Relaxed structures: Fm-3m Cu(100) on Pm-3m Mg3NF3(100)

5 cells of Cu(100) on 2 of Mg3NF3(100), with [031] along [011]; the film is strained by +4.8% and +4.8% in the plane and −7.5% along its normal. The learned potential PET-MAD placed the film on the substrate, for up to three pairs of terminations. DFT then relaxed up to 6 Å on each side of the interface, with the rest of the substrate held and the rest of the film rigid, and the same atoms of each slab alone.

The interface (Cu35F30Mg30N10), relaxed in r2SCAN+rVV10:
105
Lattice="4.1812 4.1812 0 -4.1812 4.1812 0 0 0 44.8" pbc="T T F"
F -0.005 2.088 6.879
Mg 2.087 2.087 6.947
F -2.097 4.179 6.878
F 2.084 4.179 6.878
F -0.005 6.27 6.879
Mg 2.087 6.268 6.947
Mg -0.003 2.087 8.975
N 2.087 2.088 9.001
Mg -2.096 4.179 8.973
F -0.003 4.179 9.012
Mg 2.085 4.179 8.973
F 4.178 4.179 9.012
Mg -0.004 6.269 8.975
N 2.087 6.269 9.001
F -0.002 2.089 11.092
Mg 2.089 2.089 11.091
F -2.094 4.18 11.093
F 2.087 4.18 11.093
F -0.002 6.271 11.092
Mg 2.089 6.271 11.091
F 0 0 13.188
N -2.091 2.091 13.188
Mg 0 2.091 13.188
N 2.091 2.091 13.188
Mg -2.091 4.181 13.188
F 0 4.181 13.188
Mg 2.091 4.181 13.188
Mg 0 6.272 13.188
Mg -2.091 2.091 15.278
F 0 2.091 15.278
Mg 2.091 2.091 15.278
F -2.091 4.181 15.278
F 2.091 4.181 15.278
F 0 6.272 15.278
F 0 0 17.369
N -2.091 2.091 17.369
Mg 0 2.091 17.369
N 2.091 2.091 17.369
Mg -2.091 4.181 17.369
F 0 4.181 17.369
Mg 2.091 4.181 17.369
Mg 0 6.272 17.369
Mg -2.091 2.091 19.459
F 0 2.091 19.459
Mg 2.091 2.091 19.459
F -2.091 4.181 19.459
F 2.091 4.181 19.459
F 0 6.272 19.459
F 0 0 21.557
N -2.089 2.089 21.558
Mg 0 2.091 21.562
N 2.09 2.093 21.558
Mg -2.09 4.181 21.559
F 0 4.181 21.557
Mg 2.091 4.181 21.559
Mg 0 6.272 21.562
Mg 2.082 2.102 23.649
F -2.09 4.181 23.643
Mg 2.099 6.261 23.65
F 0 2.092 23.672
F 2.091 4.181 23.677
F 0 6.273 23.654
F 0.013 4.173 25.612
F 4.168 4.19 25.61
Mg -2.091 4.182 25.718
N -2.107 2.122 25.753
Mg 0 2.091 25.841
Mg 2.091 4.182 25.832
N -2.074 6.242 25.751
Mg 0 6.273 25.764
Cu -2.278 2.286 27.768
Cu -1.907 6.082 27.764
Cu 3.352 3.977 28.372
Cu 0.84 4.38 28.373
Cu 0.001 2.089 28.529
Cu 0.003 6.269 29.68
Cu -0.963 3.814 29.815
Cu -3.209 4.545 29.812
Cu 1.777 2.866 29.955
Cu 2.411 5.491 29.955
Cu 0.004 2.088 31.471
Cu -2.54 2.933 31.532
Cu 3.401 3.775 31.487
Cu 0.788 4.583 31.488
Cu -1.634 5.426 31.533
Cu 1.676 2.925 33.143
Cu -0.832 3.761 33.143
Cu -3.341 4.597 33.143
Cu 2.513 5.434 33.143
Cu 0.004 6.27 33.143
Cu 0.003 2.088 34.764
Cu -2.506 2.925 34.764
Cu 3.348 3.761 34.764
Cu 0.839 4.597 34.764
Cu -1.669 5.433 34.764
Cu 1.674 2.923 36.422
Cu -0.835 3.76 36.422
Cu -3.343 4.596 36.422
Cu 2.51 5.432 36.422
Cu 0.002 6.268 36.422
Cu 0.002 2.087 38.013
Cu -2.507 2.923 38.013
Cu 3.347 3.759 38.013
Cu 0.838 4.595 38.013
Cu -1.67 5.431 38.013

The strained slab of Fm-3m Cu(100) alone (Cu35), relaxed in r2SCAN+rVV10:
35
Lattice="4.1812 4.1812 0 -4.1812 4.1812 0 0 0 23.04" pbc="T T F"
Cu 0.003 2.091 6.634
Cu -2.506 2.927 6.633
Cu 3.348 3.763 6.634
Cu 0.839 4.599 6.634
Cu -1.669 5.435 6.633
Cu 1.676 2.927 8.227
Cu -0.834 3.764 8.227
Cu -3.341 4.6 8.227
Cu 2.512 5.436 8.227
Cu 0.003 6.272 8.227
Cu 0.003 2.091 9.878
Cu -2.506 2.927 9.878
Cu 3.348 3.764 9.878
Cu 0.84 4.599 9.878
Cu -1.669 5.436 9.878
Cu 1.676 2.927 11.52
Cu -0.833 3.764 11.52
Cu -3.341 4.6 11.52
Cu 2.512 5.436 11.52
Cu 0.003 6.272 11.52
Cu 0.003 2.091 13.141
Cu -2.506 2.927 13.141
Cu 3.348 3.763 13.141
Cu 0.839 4.6 13.141
Cu -1.67 5.436 13.141
Cu 1.674 2.926 14.799
Cu -0.835 3.762 14.799
Cu -3.344 4.598 14.799
Cu 2.51 5.435 14.799
Cu 0.001 6.271 14.799
Cu 0.002 2.089 16.391
Cu -2.507 2.925 16.391
Cu 3.347 3.761 16.391
Cu 0.838 4.598 16.391
Cu -1.671 5.434 16.391

The interface (Cu35F30Mg30N10), relaxed in r2SCAN+rVV10:
105
Lattice="4.1812 4.1812 0 -4.1812 4.1812 0 0 0 44.8" pbc="T T F"
F -0.005 4.178 6.782
F 4.177 4.178 6.782
Mg -0.005 2.087 6.992
N 2.085 2.088 7.031
Mg -2.096 4.178 6.993
Mg 2.086 4.178 6.993
Mg -0.005 6.269 6.992
N 2.085 6.269 7.031
F -0.003 2.087 9.13
Mg 2.087 2.088 9.123
F -2.095 4.179 9.13
F 2.086 4.179 9.13
F -0.003 6.269 9.13
Mg 2.087 6.269 9.123
F 0 0 11.236
Mg -0.001 2.089 11.225
N 2.09 2.089 11.232
Mg -2.091 4.18 11.223
F 0 4.181 11.236
Mg 2.09 4.18 11.223
Mg -0.001 6.27 11.225
N 2.09 6.271 11.232
Mg -2.091 2.091 13.327
F 0 2.091 13.327
Mg 2.091 2.091 13.327
F -2.091 4.181 13.327
F 2.091 4.181 13.327
F 0 6.272 13.327
F 0 0 15.417
N -2.091 2.091 15.417
Mg 0 2.091 15.417
N 2.091 2.091 15.417
Mg -2.091 4.181 15.417
F 0 4.181 15.417
Mg 2.091 4.181 15.417
Mg 0 6.272 15.417
Mg -2.091 2.091 17.508
F 0 2.091 17.508
Mg 2.091 2.091 17.508
F -2.091 4.181 17.508
F 2.091 4.181 17.508
F 0 6.272 17.508
F 0 0 19.598
N -2.091 2.091 19.598
Mg 0 2.091 19.598
N 2.091 2.091 19.598
Mg -2.091 4.181 19.598
F 0 4.181 19.598
Mg 2.091 4.181 19.598
Mg 0 6.272 19.598
Mg -2.09 2.091 21.696
F -0.001 2.089 21.697
Mg 2.091 2.092 21.694
F -2.087 4.18 21.698
F 2.088 4.184 21.697
F 0.002 6.274 21.698
F 0.001 0.002 23.771
N -2.09 2.092 23.799
Mg 0.002 2.078 23.799
N 2.091 2.093 23.788
Mg -2.076 4.184 23.798
F 0.001 4.183 23.771
Mg 2.078 4.182 23.799
Mg 0 6.287 23.798
F 0.014 1.992 25.902
Mg -2.091 2.095 25.875
F -1.988 4.197 25.896
F 1.988 4.17 25.903
Mg -2.088 6.273 25.862
F -0.012 6.375 25.896
Cu 0.352 1.345 28.244
Cu 1.32 3.871 28.239
Cu -0.345 7.085 28.25
Cu -1.308 4.57 28.252
Cu -2.087 2.13 28.554
Cu 2.092 2.13 29.826
Cu -0.341 3.008 29.909
Cu -2.969 3.872 29.912
Cu 2.973 4.567 29.911
Cu 0.356 5.425 29.911
Cu -2.086 2.13 31.5
Cu 0.421 1.316 31.558
Cu 1.282 3.801 31.558
Cu -1.274 4.637 31.555
Cu -0.414 7.12 31.555
Cu 2.095 2.128 33.176
Cu -0.414 2.964 33.176
Cu -2.922 3.801 33.176
Cu 2.931 4.637 33.176
Cu 0.423 5.473 33.176
Cu 0.422 1.292 34.797
Cu -2.087 2.128 34.797
Cu 1.258 3.801 34.797
Cu -1.251 4.637 34.797
Cu -0.414 7.146 34.797
Cu 2.093 2.127 36.455
Cu -0.416 2.963 36.455
Cu -2.925 3.799 36.455
Cu 2.929 4.636 36.455
Cu 0.42 5.472 36.455
Cu 0.421 1.29 38.047
Cu -2.088 2.126 38.047
Cu 1.257 3.799 38.047
Cu -1.252 4.635 38.047
Cu -0.415 7.144 38.047
